Relaxed structures: amorphous SiO2/HfO2 with an oxide layer of 50% Ca and 50% Gd

Each slab has the added oxide between SiO2 below and HfO2 above. Learned potentials melted, quenched and relaxed it. DFT then relaxed only its middle, for up to 12 steps.

A slab (Ca4Gd4Hf24O106Si24), relaxed in r2SCAN:
162
Lattice="10.5 0 0 0 10.5 0 0 0 29" pbc="T T F"
O 4.412 6.795 5.271
O 7.144 5.593 5.372
O 6.762 8.245 5.411
O 9.366 8.758 5.42
O 7.743 0.365 5.605
O 1.712 7.989 5.601
O 1.966 5.513 5.807
Si 6.051 6.814 5.786
O 9.973 4.476 5.854
Si 2.872 6.86 5.992
Si 7.913 9.271 6
O 7.751 3.126 6.15
Si 8.308 4.665 6.176
Si 0.274 8.526 6.239
O 5.55 1.588 6.281
Si 7.18 1.645 6.48
Si 0.908 4.649 6.713
O 0.64 10.018 6.731
O 3.124 0.401 6.832
O 1.903 3.441 7.236
Si 4.538 0.977 7.399
O 5.881 6.712 7.398
O 10.245 7.582 7.439
O 8.402 5.485 7.573
O 3.268 7.054 7.57
O 7.734 9.245 7.649
Si 1.796 0.036 7.702
O 4.245 4.676 7.774
O 7.498 1.3 8.058
O 0.429 5.288 8.146
Si 3.195 3.532 8.248
Si 4.544 6.226 8.156
Si 9.655 6.299 8.224
O 5.365 10.351 8.249
O 4.045 2.17 8.357
O 1.057 1.199 8.596
Si 6.973 10.341 8.607
O 2.264 9.379 8.747
O 9.193 6.938 9.564
O 2.688 3.954 9.689
O 4.763 6.524 9.717
Si 0.6 1.158 10.189
O 7.173 10.252 10.178
O 9.672 0.423 10.438
Si 2.108 9.131 10.399
O 0.75 2.644 10.839
O 1.109 7.895 10.757
O 1.686 0.153 10.93
O 7.169 6.142 10.903
Si 8.519 7.002 10.995
Si 1.873 3.831 11.066
Si 5.574 6.266 11.093
Si 8.429 10.186 11.243
O 3.446 8.967 11.337
O 1.415 5.335 11.414
O 8.497 8.546 11.452
O 4.958 4.966 11.757
Si 0.673 6.715 11.871
O 9.578 6.268 11.952
O 5.492 7.562 12.049
O 2.973 3.292 12.133
Ca 3.928 1.021 12.256
O 8.155 0.242 12.689
Si 4.293 8.456 12.682
Si 4.387 3.882 12.834
O 5.355 2.631 12.961
O 0.907 7.248 13.334
O 4.975 9.761 13.358
O 3.609 7.65 13.867
O 0.689 4.449 14.062
O 4.02 4.662 14.203
Gd 7.119 9.496 14.209
O 3.385 1.513 14.285
Gd 2.175 6.081 14.684
Ca 9.525 6.064 14.91
O 1.989 9.889 15.11
O 0.887 1.848 15.201
Si 2.286 0.973 15.285
Ca 5.364 2.146 15.329
Si 0.613 3.469 15.338
O 8.5 8.096 15.252
O 6.001 7.821 15.562
O 6.581 4.002 15.716
Gd 5.278 5.775 15.736
Ca 10.39 9.26 15.722
O 6.72 0.339 15.822
O 9.617 3.78 15.907
Gd 4.059 8.976 15.939
O 0.763 7.226 16.084
O 1.8 4.093 16.312
O 3.339 6.951 16.457
O 3.04 0.975 16.761
O 8.308 5.887 16.907
Hf 8.002 3.824 17.063
Hf 7.486 7.706 17.123
O 8.609 9.404 17.514
O 8.705 1.936 17.575
O 6.076 2.182 17.785
O 5.848 6.078 17.817
Hf 7.257 0.483 17.889
Hf 1.7 7.366 17.854
O 5.957 9.216 17.852
O 0.688 9.315 17.9
O 0.459 5.68 18.043
O 0.972 2.192 18.187
O 3.166 8.969 18.213
Hf 1.797 4.138 18.33
Hf 1.98 0.375 18.409
O 3.679 3.618 18.678
O 2.848 5.972 18.886
O 8.674 4.037 19.057
O 8.504 7.467 19.134
Hf 9.771 2.174 19.35
Hf 4.929 2.279 19.414
Hf 4.764 5.651 19.388
Hf 9.689 9.21 19.354
Hf 4.752 9.333 19.442
O 3.543 0.682 19.528
Hf 9.612 5.804 19.453
O 8.613 0.449 19.556
O 6.007 0.455 19.833
O 0.537 7.541 19.845
O 0.594 0.416 19.936
O 0.568 3.974 19.963
O 5.843 4.011 19.992
O 5.428 7.503 19.982
O 9.872 2.242 21.539
O 9.871 5.741 21.539
O 9.871 9.241 21.539
O 4.619 2.243 21.563
O 4.618 5.742 21.562
O 4.617 9.242 21.563
O 1.9 2.235 21.748
O 7.145 2.244 21.747
O 1.899 5.737 21.746
O 7.145 5.742 21.747
O 1.9 9.238 21.748
O 7.143 9.243 21.749
Hf 0.786 0.487 22.027
Hf 6.03 0.493 22.044
Hf 0.786 3.986 22.024
Hf 6.03 3.992 22.045
Hf 0.785 7.488 22.024
Hf 6.03 7.491 22.044
Hf 3.366 2.236 23.146
Hf 8.622 2.241 23.127
Hf 3.365 5.737 23.144
Hf 8.622 5.74 23.126
Hf 3.366 9.236 23.146
Hf 8.621 9.241 23.127
O 4.661 0.49 23.519
O 9.913 0.491 23.494
O 4.661 3.99 23.52
O 9.916 3.988 23.495
O 4.661 7.488 23.519
O 9.915 7.492 23.494
O 2.217 0.486 23.567
O 7.474 0.494 23.562
O 2.218 3.987 23.562
O 7.476 3.993 23.563
O 2.218 7.486 23.562
O 7.476 7.491 23.561

A slab (Ca4Gd4Hf24O106Si24), relaxed in r2SCAN:
162
Lattice="10.5 0 0 0 10.5 0 0 0 29" pbc="T T F"
O 4.008 6.889 5.303
O 0.987 2.714 5.441
O 1.86 5.415 5.429
O 1.375 8.033 5.487
O 0.278 0.039 5.634
O 5.607 4.732 5.673
O 6.736 7.254 5.688
O 9.162 8.438 5.841
Si 2.464 6.873 5.9
O 5.872 1.86 6.024
Si 5.41 6.345 5.997
Si 0.933 4.253 6.063
Si 0.179 8.973 6.14
O 9.908 4.815 6.168
Si 1.073 1.298 6.293
O 6.916 9.828 6.287
O 2.594 0.757 6.514
Si 6.163 3.413 6.491
O 7.766 3.491 6.509
Si 7.649 8.38 6.479
Si 6.219 0.589 7.021
Si 8.824 4.387 7.309
O 2.664 7.051 7.52
O 1.383 4.031 7.592
O 5.21 6.527 7.596
O 4.829 0.07 7.717
O 0.377 8.959 7.739
O 0.527 1.597 7.823
Si 3.307 0.58 7.969
O 5.564 3.476 7.991
O 8.032 5.595 7.989
O 7.292 1.156 8.133
O 7.77 8.082 8.089
Si 3.836 6.4 8.447
O 9.531 3.603 8.549
O 3.392 2.081 8.591
Si 0.557 3.048 8.571
O 3.46 4.846 8.569
Si 4.21 3.451 8.855
O 2.446 10.055 8.931
Si 8.085 6.813 9.022
Si 1.125 9.075 9.195
Si 7.016 1.075 9.784
O 9.402 6.82 9.874
O 4.232 7.036 9.879
O 1.704 7.729 9.933
O 1.174 2.997 10.055
O 6.861 6.508 10.098
O 5.549 1.431 10.311
O 0.092 9.67 10.326
O 7.272 10.033 10.258
O 4.609 3.758 10.404
O 8.197 1.931 10.568
Si 5.494 6.911 10.873
O 1.283 5.402 11.219
Si 0.9 3.845 11.438
Si 1.636 6.999 11.404
Gd 3.643 1.694 11.568
O 7.215 4.104 11.611
O 9.765 3.858 11.7
Si 5.581 4.142 11.66
O 5.888 8.236 11.668
Si 7.08 9.335 11.679
Si 8.371 2.921 11.837
Ca 8.915 6.212 11.846
Si 10.147 9.158 11.829
O 5.245 5.712 11.965
O 8.554 8.673 11.976
O 0.281 7.649 12.105
O 3.239 10.409 12.37
O 1.756 3.073 12.548
O 2.773 7.207 12.495
O 4.984 3.2 12.802
O 0.163 10.125 12.973
O 6.663 10.209 12.96
O 8.376 2.354 13.318
Gd 2.499 9.159 13.842
Ca 0.15 1.649 14.042
Ca 3.588 4.829 14.156
Si 6.184 9.608 14.414
O 4.716 8.906 14.489
Ca 6.159 2.593 14.696
O 7.182 8.399 14.972
O 1.897 0.469 15.162
O 3.805 2.917 15.185
O 6.24 0.426 15.321
O 5.688 5.115 15.307
O 10.218 7.031 15.404
O 2.754 6.967 15.693
O 0.857 3.157 15.887
Gd 4.975 7.32 16.107
Hf 2.518 1.969 16.22
Hf 8.626 7.822 16.313
Hf 1.114 6.789 16.873
O 7.484 6.361 17.032
O 6.569 2.718 17.077
Hf 6.3 4.684 17.164
Gd 5.995 0.517 17.477
O 10.48 8.456 17.451
O 7.947 9.364 17.465
O 3.958 1.376 17.555
O 4.891 8.961 17.61
O 9.267 2.379 17.671
Hf 0.28 3.68 17.75
O 9.93 5.597 17.698
O 4.697 5.641 17.769
O 1.902 5.136 17.979
O 1.712 2.391 18.294
O 2.256 7.665 18.629
O 7.3 4.35 19.054
Hf 8.193 2.545 19.222
Hf 3.417 5.525 19.243
Hf 3.818 8.944 19.244
Hf 0.705 8.953 19.22
O 7.252 0.718 19.341
Hf 8.634 5.891 19.284
O 2.198 10.3 19.274
Hf 3.228 1.724 19.354
Hf 8.054 9.382 19.438
O 7.508 7.461 19.496
O 4.076 3.663 19.718
O 9.844 10.351 19.747
O 4.67 0.231 19.834
O 9.802 3.796 19.791
O 4.487 7.187 19.912
O 10.117 7.331 19.887
O 8.617 1.992 21.446
O 8.62 5.494 21.443
O 8.617 9.002 21.444
O 3.366 1.988 21.458
O 3.366 5.488 21.458
O 3.363 8.995 21.458
O 0.648 1.993 21.649
O 0.649 5.49 21.645
O 5.895 5.493 21.644
O 5.892 8.993 21.645
O 5.895 1.99 21.652
O 0.646 8.994 21.651
Hf 4.778 0.241 21.941
Hf 10.032 0.245 21.931
Hf 4.781 3.741 21.938
Hf 10.034 3.741 21.929
Hf 4.78 7.242 21.939
Hf 10.036 7.242 21.927
Hf 2.118 1.989 23.044
Hf 7.372 1.991 23.034
Hf 2.117 5.487 23.042
Hf 7.371 5.493 23.028
Hf 2.116 8.991 23.044
Hf 7.369 8.993 23.03
O 3.414 0.241 23.419
O 8.666 0.245 23.407
O 3.415 3.737 23.414
O 8.665 3.743 23.399
O 3.415 7.24 23.414
O 8.668 7.245 23.396
O 0.971 0.243 23.465
O 6.224 0.24 23.463
O 0.97 3.742 23.465
O 6.225 3.745 23.459
O 0.973 7.239 23.46
O 6.226 7.244 23.458

A slab (Ca4Gd4Hf24O106Si24), relaxed in r2SCAN:
162
Lattice="10.5 0 0 0 10.5 0 0 0 29" pbc="T T F"
O 7.545 0.778 5.269
O 10.329 0.141 5.386
O 1.851 8.677 5.497
O 4.796 1.503 5.613
O 2.401 5.958 5.715
O 2.276 0.732 5.763
O 6.737 3.185 5.781
Si 8.825 0.057 5.998
Si 6.364 1.635 6.026
O 4.416 7.71 5.998
O 8.548 8.969 5.993
Si 1.202 10.078 6.091
O 6.147 5.694 6.193
Si 2.773 7.508 6.151
O 2.776 3.269 6.273
Si 3.366 1.736 6.38
O 0.393 4.509 6.729
Si 2.027 4.667 6.683
Si 6.69 4.343 6.894
O 9.346 6.672 6.934
Si 5.548 6.995 6.955
Si 8.456 7.984 7.259
O 8.212 4.478 7.437
O 8.913 0.657 7.53
Si 9.656 5.201 7.545
O 6.854 7.806 7.467
O 6.475 1.238 7.609
O 0.888 9.844 7.681
O 2.497 7.604 7.75
O 3.584 1.217 7.896
O 5.593 3.934 8.036
O 2.55 5.073 8.171
O 4.798 6.534 8.315
Si 7.773 1.135 8.592
O 9.142 8.653 8.563
Si 3.217 6.475 8.661
Si 0.05 9.358 8.983
O 10.115 5.268 9.092
Si 3.8 1.286 9.463
O 8.115 2.403 9.472
Si 5.434 3.673 9.633
O 7.395 10.405 9.619
O 5.163 2.071 9.865
O 2.53 2.126 10.043
O 4.031 4.312 10.182
O 3.047 6.841 10.217
O 3.899 10.341 10.17
O 0.496 9.666 10.4
O 6.703 4.128 10.469
Si 10.342 4.858 10.642
Si 2.747 3.537 10.812
O 1.396 4.384 10.845
Si 7.843 3.085 11.164
O 9.337 3.76 11.201
Si 7.394 10.481 11.226
O 10.192 6.228 11.467
O 7.98 1.422 11.708
Si 4.368 10.065 11.706
Si 3.347 7.104 11.813
O 8.168 9.243 11.877
O 5.906 10.491 11.941
O 4.149 8.515 11.982
O 3.144 3.125 12.356
O 1.85 7.471 12.402
Ca 1.037 9.825 12.616
O 3.447 0.478 12.704
O 7.214 3.437 12.745
O 4.064 5.958 12.661
Si 0.399 6.778 12.813
O 1.057 1.559 13.043
Si 2.615 1.808 13.22
O 10.064 8.113 13.192
Si 8.697 8.992 13.431
O 0.661 5.67 13.919
Gd 7.44 1.644 14.013
Ca 2.693 4.775 14.004
O 9.101 10.45 13.992
Gd 6.153 5.027 14.247
O 7.639 8.185 14.292
O 2.841 2.285 14.749
O 1.355 9.878 14.807
O 8.127 5.34 15.086
Gd 0.434 1.372 15.329
O 8.958 2.306 15.256
O 6.397 3.093 15.491
O 4.187 4.846 15.599
O 5.914 6.826 15.861
O 9.959 7.815 16.03
O 2.392 7.203 16.09
Hf 7.906 7.33 16.123
Ca 0.323 5.755 16.199
Hf 1.119 8.773 16.388
Gd 4.32 2.397 16.493
Hf 8.36 3.814 16.464
Hf 4.175 6.535 16.723
O 4.28 0.269 16.893
O 10.425 3.621 16.903
O 0.735 0.184 17.194
O 8.39 5.783 17.469
O 7.686 8.707 17.509
O 2.783 3.152 17.891
O 4.316 8.238 18.242
O 7.719 3.439 18.276
O 0.996 5.663 18.323
O 4.353 5.526 18.446
O 0.955 8.531 18.505
O 4.955 1.891 18.846
Hf 0.989 3.675 18.758
Hf 4.48 10.371 18.762
Hf 0.773 0.019 19.166
O 0.151 1.894 19.209
Hf 7.92 5.314 19.355
Hf 7.85 8.571 19.445
Hf 4.284 3.648 19.479
O 6.588 6.98 19.624
Hf 0.774 6.984 19.72
O 9.206 7.073 19.724
Ca 8.423 1.929 19.778
Hf 4.506 7.091 19.814
O 2.71 10.343 19.804
O 6.168 9.819 19.899
O 9.432 9.984 19.941
O 9.638 4.439 20.001
O 2.507 4.233 20.112
O 6.071 4.48 20.073
O 2.643 6.976 20.307
O 0.857 3.189 21.628
O 4.358 3.189 21.625
O 7.86 3.191 21.624
O 0.85 8.441 21.621
O 4.359 8.439 21.621
O 7.869 8.441 21.621
O 0.857 0.468 21.815
O 4.358 0.464 21.817
O 7.86 0.467 21.812
O 0.855 5.715 21.817
O 4.356 5.714 21.818
O 7.857 5.717 21.813
Hf 2.604 4.6 22.111
Hf 6.108 4.601 22.108
Hf 9.605 4.598 22.108
Hf 9.608 9.848 22.106
Hf 2.605 9.853 22.104
Hf 6.11 9.852 22.102
Hf 0.857 1.934 23.21
Hf 4.358 1.936 23.207
Hf 7.86 1.934 23.206
Hf 0.854 7.188 23.205
Hf 4.357 7.186 23.204
Hf 7.859 7.186 23.203
O 2.607 0.788 23.631
O 6.109 0.787 23.63
O 9.607 0.783 23.633
O 2.607 3.229 23.583
O 6.109 3.228 23.578
O 9.603 3.226 23.582
O 2.606 6.04 23.633
O 6.108 6.039 23.631
O 9.604 6.035 23.633
O 2.603 8.48 23.572
O 6.11 8.479 23.572
O 9.608 8.478 23.584

A slab (Ca4Gd4Hf24O106Si24), relaxed in r2SCAN:
162
Lattice="10.5 0 0 0 10.5 0 0 0 29" pbc="T T F"
O 3.939 5.173 5.314
O 6.318 6.711 5.291
O 1.421 1.264 5.545
O 8.316 8.392 5.47
O 9.181 1.003 5.612
O 1.202 4.577 5.61
O 3.978 0.631 5.746
O 0.269 9.429 5.746
O 8.992 4.563 5.808
O 10.44 6.802 5.817
O 5.67 9.144 5.778
O 6.534 1.057 5.97
Si 5.37 5.598 5.983
Si 0.126 0.5 6.129
O 6.305 4.277 6.139
Si 6.825 8.054 6.053
Si 2.709 4.539 6.202
Si 9.786 8.22 6.176
Si 10.389 5.257 6.29
Si 5.329 0.082 6.42
Si 2.78 1.459 6.414
O 3.137 3.019 6.499
Si 7.97 1.132 6.693
Si 7.769 4.099 6.798
O 8.038 2.604 7.328
O 4.993 6.322 7.384
O 2.613 5.385 7.586
O 0.086 0.824 7.741
O 7.034 8.044 7.682
O 9.595 8.329 7.792
O 8.042 10.459 7.805
O 2.591 0.856 7.915
O 10.423 5.112 7.925
O 5.168 0.045 8.043
O 7.86 4.992 8.148
Si 3.793 6.082 8.427
Si 8.206 8.943 8.37
Si 1.27 0.757 8.842
O 3.098 7.463 8.929
Si 9.235 4.966 9.017
O 1.498 9.711 9.317
O 4.434 5.114 9.502
Si 5.171 0.225 9.663
Si 1.862 8.209 9.71
O 0.511 7.398 9.758
O 4.359 1.637 10.045
O 9.428 3.665 9.98
O 8.502 8.728 9.95
O 8.998 6.16 10.1
O 1.134 1.583 10.196
O 6.62 0.448 10.367
O 4.591 9.384 10.421
Si 9.587 7.604 10.579
Si 5.088 5.33 10.932
O 6.645 5.126 11.106
O 2.426 8.204 11.241
Si 4.298 2.433 11.47
Si 9.225 3.305 11.562
O 4.579 6.754 11.553
Si 4.036 8.342 11.574
O 8.113 2.13 11.678
O 4.36 4.058 11.704
Si 1.26 1.676 11.834
Si 6.965 1.006 11.877
O 2.834 2.15 12.108
O 9.953 8.029 12.082
O 0.175 2.837 12.179
O 5.489 1.742 12.363
O 8.758 4.544 12.488
Si 7.375 5.418 12.579
O 1.153 0.442 12.84
O 7.568 6.956 12.806
O 7.324 0.002 13.05
O 3.968 8.868 13.05
Gd 1.395 8.379 13.462
Ca 3.563 0.436 13.705
O 6.351 4.813 13.706
Gd 3.828 5.287 13.854
Gd 8.295 8.631 13.974
O 1.939 6.332 14.095
O 10.257 9.054 14.605
O 3.303 3.594 15.13
Gd 0.241 0.668 15.311
Ca 6.675 1.343 15.335
Ca 0.805 4.695 15.252
O 4.901 6.348 15.293
O 2.215 9.979 15.307
O 4.81 0.206 15.383
O 10.06 2.877 15.497
Hf 6.53 5.269 15.725
O 7.966 6.662 15.811
O 8.407 10.468 15.843
O 7.398 3.446 15.85
Hf 3.481 10.457 16.8
O 2.141 1.646 16.956
Hf 3.375 3.287 17.127
O 2.123 4.881 17.128
Ca 3.497 6.681 17.095
Hf 8.971 3.213 17.168
O 10.074 5.11 17.229
O 5.037 4.751 17.264
O 4.714 1.672 17.419
O 4.315 8.724 17.419
O 10.111 1.31 17.45
O 9.668 8.518 17.595
Hf 8.727 6.646 17.717
Hf 8.678 10.381 17.807
O 7.655 1.801 18.028
O 7.695 4.796 18.038
O 6.946 7.126 18.506
O 1.864 10.096 18.496
O 6.922 9.973 18.594
O 1.788 6.932 18.66
Hf 0.946 4.987 18.823
Hf 1.028 1.535 18.863
Hf 5.906 1.422 18.967
O 2.183 3.233 18.985
Hf 5.971 5.147 18.993
Hf 0.7 8.533 18.988
Hf 5.534 8.551 18.951
O 10.103 3.275 19.207
O 4.65 6.692 19.428
O 9.89 6.668 19.448
O 5.156 3.298 19.468
O 9.954 10.303 19.492
O 4.643 10.365 19.505
O 0.696 1.516 21.066
O 5.947 1.517 21.068
O 0.697 5.026 21.064
O 5.947 5.022 21.068
O 0.698 8.524 21.065
O 5.947 8.523 21.068
O 3.419 1.527 21.262
O 8.669 1.528 21.262
O 3.42 5.026 21.263
O 8.668 5.026 21.26
O 3.419 8.525 21.261
O 8.671 8.525 21.261
Hf 9.785 6.776 21.549
Hf 9.785 10.276 21.549
Hf 4.534 3.276 21.554
Hf 9.782 3.278 21.551
Hf 4.534 6.777 21.551
Hf 4.535 10.276 21.551
Hf 1.949 1.523 22.65
Hf 7.199 1.523 22.652
Hf 1.948 5.025 22.65
Hf 7.199 5.025 22.652
Hf 1.949 8.524 22.65
Hf 7.201 8.524 22.651
O 0.656 3.277 23.02
O 5.906 3.275 23.026
O 0.655 6.777 23.022
O 5.906 6.779 23.024
O 0.655 10.276 23.022
O 5.907 10.276 23.024
O 3.096 3.275 23.078
O 8.347 3.277 23.078
O 3.096 6.775 23.076
O 8.348 6.774 23.076
O 3.096 10.275 23.075
O 8.347 10.275 23.074

A slab (Ca4Gd4Hf24O106Si24), relaxed in r2SCAN:
162
Lattice="10.5 0 0 0 10.5 0 0 0 29" pbc="T T F"
O 1.486 5.811 5.198
O 1.448 0.438 5.492
O 2.027 2.975 5.454
O 0.643 8.482 5.554
O 9.312 0.175 5.872
O 3.98 1.221 5.869
Si 1.259 4.335 5.911
O 6.756 0.891 6.035
O 10.128 4.132 5.951
Si 1.515 7.2 6.107
O 5.111 9.277 6.115
Si 0.287 9.986 6.114
Si 2.407 1.551 6.188
O 3.102 7.544 6.321
Si 5.26 0.381 6.44
Si 8.188 0.898 6.847
Si 4.492 8.036 6.999
O 7.865 5.227 7.127
O 8.543 2.497 7.173
Si 9.067 4.085 7.206
O 5.612 6.841 7.194
O 1.867 4.511 7.414
O 0.76 6.857 7.513
O 0.387 9.993 7.737
O 2.063 1.444 7.818
O 5.217 0.581 8.04
Si 6.961 6.324 7.993
O 8.077 10.421 8.192
Si 0.943 5.465 8.334
O 7.754 7.709 8.426
O 10.018 4.666 8.457
O 4.125 8.691 8.456
Si 0.948 0.635 8.738
Si 7.83 9.152 9.129
Si 4.861 9.972 9.149
O 10.243 1.635 9.335
O 6.504 5.41 9.251
O 1.563 5.743 9.796
O 6.321 9.343 9.778
O 9.166 8.958 10.024
O 1.629 0.089 10.073
O 8.173 3.375 10.062
O 4.205 0.1 10.43
Si 6.974 4.419 10.478
Si 9.256 2.203 10.568
O 2.105 8.188 10.737
O 5.687 3.485 10.903
Si 1.542 6.711 11.087
O 8.47 1.015 11.32
Si 1.687 9.633 11.359
O 10.446 6.949 11.51
Si 9.618 8.393 11.473
O 10.162 2.997 11.674
O 7.213 5.47 11.674
Si 4.249 0.238 12.047
O 0.22 9.468 12.05
O 2.586 6.208 12.22
Ca 6.068 7.544 12.165
O 8.259 8.319 12.312
O 4.21 1.815 12.373
Si 5.181 3.103 12.386
O 2.788 10.114 12.454
O 1.927 3.802 12.636
O 5.513 9.968 12.705
Si 0.441 3.318 13.049
Gd 7.732 0.018 13.074
O 4.426 4.37 13.086
O 6.468 2.602 13.277
Si 2.863 4.96 13.265
Ca 8.386 5.784 13.427
O 0.658 1.939 13.906
O 10.226 4.473 13.945
O 6.642 7.178 14.25
O 8.151 1.427 14.85
Si 7.084 2.668 14.811
O 2.717 5.352 14.787
O 8.722 9.199 14.819
O 7.785 4.083 15.061
Si 1.458 1.695 15.322
O 2.988 2.177 15.433
O 1.196 0.155 15.768
Hf 7.416 8.1 15.771
O 5.893 2.46 15.892
Ca 4.126 4.134 15.976
Ca 4.492 0.596 16.118
Gd 9.65 4.53 16.163
Gd 9.5 0.152 16.27
O 6.322 9.675 16.304
O 0.582 2.664 16.393
O 8.123 6.384 16.622
O 8.577 8.799 17.726
O 5.57 4.596 17.864
O 8.224 0.922 18.036
O 0.437 4.696 18.043
O 0.558 7.975 18.05
O 5.517 0.844 18.117
O 2.888 0.935 18.092
O 8.335 4.324 18.097
O 2.899 4.399 18.051
O 6.061 7.808 18.13
O 0.379 0.811 18.214
Gd 6.786 2.668 18.189
O 3.057 7.957 18.219
Hf 1.565 2.68 18.332
Hf 6.944 5.994 18.303
Hf 6.806 9.768 18.362
Hf 1.657 9.697 18.541
Hf 1.658 6.303 18.566
Hf 9.527 8.084 19.519
Hf 4.265 4.425 19.615
Hf 4.226 0.961 19.672
Hf 9.457 0.985 19.68
O 0.16 2.77 19.729
Hf 9.57 4.501 19.675
Hf 4.46 7.859 19.666
O 5.314 2.736 19.828
O 5.446 6.089 19.882
O 0.186 6.312 19.922
O 8.172 6.286 19.914
O 5.379 9.637 19.868
O 0.187 9.651 19.959
O 2.814 2.683 20.052
O 8.192 2.679 20.124
O 2.912 6.157 20.107
O 8.121 9.721 20.084
O 2.865 9.766 20.122
O 9.285 0.966 21.74
O 4.042 4.459 21.75
O 9.287 4.463 21.744
O 9.29 7.96 21.745
O 4.038 0.956 21.752
O 4.043 7.951 21.755
O 1.512 0.952 21.936
O 6.758 0.966 21.944
O 1.512 4.451 21.938
O 6.76 4.468 21.949
O 1.516 7.95 21.943
O 6.761 7.963 21.947
Hf 2.628 2.703 22.229
Hf 7.874 2.716 22.229
Hf 2.63 6.199 22.233
Hf 7.876 6.215 22.233
Hf 2.628 9.702 22.234
Hf 7.873 9.715 22.227
Hf 0.038 0.954 23.324
Hf 5.29 0.961 23.338
Hf 0.04 4.452 23.327
Hf 5.289 4.462 23.34
Hf 0.041 7.952 23.328
Hf 5.291 7.959 23.342
O 3.995 2.711 23.707
O 9.246 2.711 23.7
O 3.992 6.203 23.715
O 9.244 6.21 23.706
O 3.992 9.709 23.713
O 9.243 9.715 23.698
O 1.187 2.7 23.751
O 6.438 2.713 23.76
O 1.185 6.199 23.752
O 6.438 6.215 23.765
O 1.183 9.701 23.752
O 6.435 9.713 23.757

A slab (Ca4Gd4Hf24O106Si24), relaxed in r2SCAN:
162
Lattice="10.5 0 0 0 10.5 0 0 0 29" pbc="T T F"
O 3.78 10.468 5.178
O 1.109 0.936 5.256
O 6.567 9.819 5.436
O 9.047 0.356 5.467
O 8.426 7.992 5.595
Si 2.573 0.771 5.937
Si 8.095 9.594 5.969
Si 10.237 1.318 6.091
O 10.096 2.97 6.102
O 6.473 6.124 6.093
Si 5.128 10.182 6.102
O 3.135 2.263 6.276
O 8.878 5.301 6.34
Si 7.968 6.648 6.45
O 5.051 3.951 6.621
O 5.435 1.147 6.784
O 4.681 8.892 6.987
Si 4.541 2.48 7.072
Si 9.962 4.317 7.064
Si 5.628 5.337 7.244
O 0.673 5.413 7.343
O 2.347 10.496 7.373
O 10.433 0.871 7.646
O 8.275 9.634 7.581
O 2.32 7.533 7.762
O 4.578 6.407 7.852
O 7.896 7.128 8.02
Si 3.906 7.888 8.001
Si 0.96 6.769 8.237
O 10.276 7.886 8.225
O 6.603 4.826 8.443
Si 1.273 0.52 8.477
O 9.624 3.639 8.511
Si 8.754 8.41 8.533
O 4.354 2.448 8.678
O 1.727 2.029 8.931
O 4.157 8.426 9.488
Si 3.078 2.538 9.68
O 1.231 6.198 9.76
O 1.488 10.064 9.762
Si 6.813 4.563 10.021
Si 9.499 3.594 10.096
O 8.424 8.772 10.083
O 2.85 4.053 10.191
O 6.46 3.011 10.328
O 8.954 2.138 10.515
O 8.377 4.725 10.495
O 6.964 0.436 10.585
O 3.25 1.375 10.837
O 0.358 3.908 10.848
Si 1.599 4.963 10.794
O 6.047 5.558 11.035
Si 4.518 8.372 11.042
Si 2.318 0.061 11.086
Si 7.421 1.906 11.051
Si 7.471 9.516 11.23
O 6.044 8.687 11.341
O 3.393 9.429 11.69
O 4.106 6.97 11.777
O 1.166 0.239 12.173
O 1.846 5.442 12.282
Si 5.031 5.688 12.322
O 7.416 2.179 12.633
O 8.099 9.766 12.672
O 4.616 4.216 12.765
Ca 2.218 7.458 13.21
Ca 7.188 4.204 13.549
O 5.947 6.24 13.644
Si 1.389 0.53 13.783
O 2.533 1.66 13.883
Ca 4.285 0.102 13.982
Gd 8.285 0.848 14.329
Gd 2.818 3.95 14.253
O 3.515 6.14 14.328
O 4.851 8.504 14.386
O 2.002 9.6 14.357
O 0.001 0.732 14.521
Si 4.838 6.93 14.763
O 6.055 0.686 15.241
O 7.631 3.033 15.319
O 0.996 4.793 15.257
O 4.154 3.141 15.891
O 9.899 7.032 15.931
Gd 0.396 9.085 15.999
Ca 6.439 9.029 16.094
O 8.723 10.048 16.138
Si 0.659 6.003 16.242
Hf 6.018 2.433 16.326
O 5.09 6.835 16.349
O 1.883 7.095 16.372
O 7.537 1.693 17.721
O 5.722 4.052 17.696
O 0.172 5.404 17.748
O 2.315 9.126 17.734
Hf 3.515 7.247 17.792
O 10.212 1.518 17.899
O 2.493 1.704 17.923
O 7.905 5.407 17.878
O 7.618 8.578 17.947
O 4.884 8.987 17.88
O 5.005 1.525 17.954
Gd 8.977 3.464 17.951
O 2.993 5.254 17.991
Hf 3.742 3.4 18.125
O 10.16 8.802 18.055
Hf 8.818 0.013 18.169
Hf 8.901 7.031 18.361
Hf 3.593 0.064 18.453
Hf 6.415 5.119 19.347
Hf 1.021 1.78 19.43
O 2.22 7.148 19.445
Hf 6.36 1.77 19.506
Hf 1.322 5.254 19.477
O 4.945 6.886 19.498
Hf 6.239 8.632 19.457
Hf 1.061 8.835 19.505
O 2.252 3.481 19.62
O 7.376 10.472 19.606
O 7.518 3.443 19.7
O 10.283 3.536 19.799
O 7.472 6.95 19.81
O 2.176 0.026 19.869
O 4.895 3.428 19.913
O 10.223 6.939 19.901
O 10.127 10.481 19.918
O 4.898 10.449 19.988
O 0.82 1.716 21.546
O 0.824 5.212 21.544
O 0.822 8.713 21.546
O 6.073 1.717 21.552
O 6.073 5.218 21.552
O 6.076 8.713 21.55
O 3.548 1.719 21.748
O 8.794 1.717 21.74
O 3.546 5.22 21.747
O 8.796 5.22 21.739
O 3.545 8.721 21.748
O 8.797 8.717 21.74
Hf 4.662 3.471 22.037
Hf 9.91 3.468 22.026
Hf 4.66 6.971 22.038
Hf 9.912 6.968 22.027
Hf 4.662 10.469 22.039
Hf 9.911 10.469 22.028
Hf 2.075 1.718 23.132
Hf 7.327 1.716 23.134
Hf 2.074 5.216 23.133
Hf 7.329 5.218 23.134
Hf 2.072 8.717 23.134
Hf 7.33 8.715 23.134
O 0.781 3.469 23.5
O 6.034 3.471 23.509
O 0.78 6.968 23.501
O 6.034 6.973 23.508
O 0.781 10.468 23.501
O 6.035 10.467 23.509
O 3.222 3.468 23.56
O 8.475 3.468 23.552
O 3.22 6.968 23.561
O 8.477 6.966 23.557
O 3.221 10.469 23.563
O 8.477 10.467 23.555
